Relaxed surfaces of Th2GeSe (I41/amd)

Miller indices refer to the conventional cell with roughly a = 6.0 Å, c = 11.9 Å. A slab's termination, or an adsorbate's site, needn't be the most stable one. Unless it was free, the lattice is the bulk crystal's, which may come from another functional.

A (100) slab (6 Ge, 6 Se and 12 Th atoms), relaxed in RPBE:
24
Lattice="6.0512 0 0 0 12.1744 0 0 0 21.6712" pbc="T T F"
Ge 4.538 1.529 7.642
Ge 1.513 10.646 7.642
Se 1.513 4.581 7.651
Se 4.538 7.593 7.651
Th 1.513 1.465 7.966
Th 4.538 4.482 8.002
Th 1.513 7.693 8.002
Th 4.538 10.709 7.966
Se 1.513 1.518 10.836
Th 4.538 1.559 10.836
Th 1.513 4.598 10.836
Ge 4.538 4.563 10.836
Ge 1.513 7.612 10.836
Th 4.538 7.576 10.836
Th 1.513 10.615 10.836
Se 4.538 10.656 10.836
Th 1.513 1.465 13.705
Th 4.538 4.482 13.669
Th 1.513 7.693 13.669
Th 4.538 10.709 13.705
Ge 4.538 1.529 14.029
Se 1.513 4.581 14.02
Se 4.538 7.593 14.02
Ge 1.513 10.646 14.029

A (100) slab with H added as an adsorbate (6 Ge, 1 H, 6 Se and 12 Th atoms), relaxed in RPBE with the first 16 atoms held:
25
Lattice="6.0512 0 0 0 12.1744 0 0 0 21.6712" pbc="T T F"
Ge 4.538 1.529 6.392
Se 1.513 4.581 6.401
Se 4.538 7.593 6.401
Ge 1.513 10.646 6.392
Th 1.513 1.465 6.716
Th 4.538 10.709 6.716
Th 4.538 4.482 6.752
Th 1.513 7.693 6.752
Se 1.513 1.518 9.586
Th 4.538 1.559 9.586
Th 1.513 4.598 9.586
Ge 4.538 4.563 9.586
Ge 1.513 7.612 9.586
Th 4.538 7.576 9.586
Th 1.513 10.615 9.586
Se 4.538 10.656 9.586
Th 1.562 1.505 12.447
Th 4.511 4.419 12.418
Th 1.333 7.8 12.484
Th 4.746 10.59 12.518
Ge 1.765 10.774 12.614
Se 4.318 7.446 12.656
Ge 4.602 1.478 12.774
Se 1.477 4.626 12.758
H 0.086 9.223 13.705

A (001) slab (4 Ge, 4 Se and 8 Th atoms), relaxed in RPBE:
16
Lattice="6.0512 0 0 0 6.0512 0 0 0 24.8581" pbc="T T F"
Se 3.026 1.513 7.725
Ge 0 4.538 7.679
Th 3.026 4.538 8.048
Th 0 1.513 8.089
Th 0 4.538 10.818
Th 3.026 1.513 10.909
Ge 3.026 4.538 10.941
Se 0 1.513 11.008
Ge 3.026 1.513 13.917
Se 0 4.538 13.85
Th 3.026 4.538 13.949
Th 0 1.513 14.04
Th 3.026 1.513 16.81
Th 0 4.538 16.769
Se 3.026 4.538 17.133
Ge 0 1.513 17.179

A (001) slab with H added as an adsorbate (4 Ge, 1 H, 4 Se and 8 Th atoms), relaxed in RPBE with the first 8 atoms held:
17
Lattice="6.0512 0 0 0 6.0512 0 0 0 24.8581" pbc="T T F"
Ge 0 4.538 6.429
Se 3.026 1.513 6.475
Th 0 1.513 6.839
Th 3.026 4.538 6.798
Th 0 4.538 9.568
Th 3.026 1.513 9.659
Ge 3.026 4.538 9.691
Se 0 1.513 9.758
Ge 3.055 1.502 12.7
Se 0.014 4.533 12.661
Th 3.043 4.523 12.688
Th 0.026 1.507 12.787
Th 2.926 1.387 15.644
Th 0.201 4.689 15.638
Ge 5.915 1.722 15.771
Se 3.245 4.4 15.767
H 1.421 0.125 16.82

A (001) slab with H added as an adsorbate (4 Ge, 1 H, 4 Se and 8 Th atoms), relaxed in RPBE with the first 8 atoms held:
17
Lattice="6.0512 0 0 0 6.0512 0 0 0 24.8581" pbc="T T F"
Ge 0 4.538 6.429
Se 3.026 1.513 6.475
Th 0 1.513 6.839
Th 3.026 4.538 6.798
Th 0 4.538 9.568
Th 3.026 1.513 9.659
Ge 3.026 4.538 9.691
Se 0 1.513 9.758
Ge 3.026 1.513 12.7
Se 0 4.538 12.67
Th 3.026 4.538 12.678
Th 0 1.513 12.765
Th 3.026 1.513 15.603
Ge 0 1.513 15.788
Th 0 4.538 15.883
Se 3.026 4.538 15.879
H 0 4.538 17.965
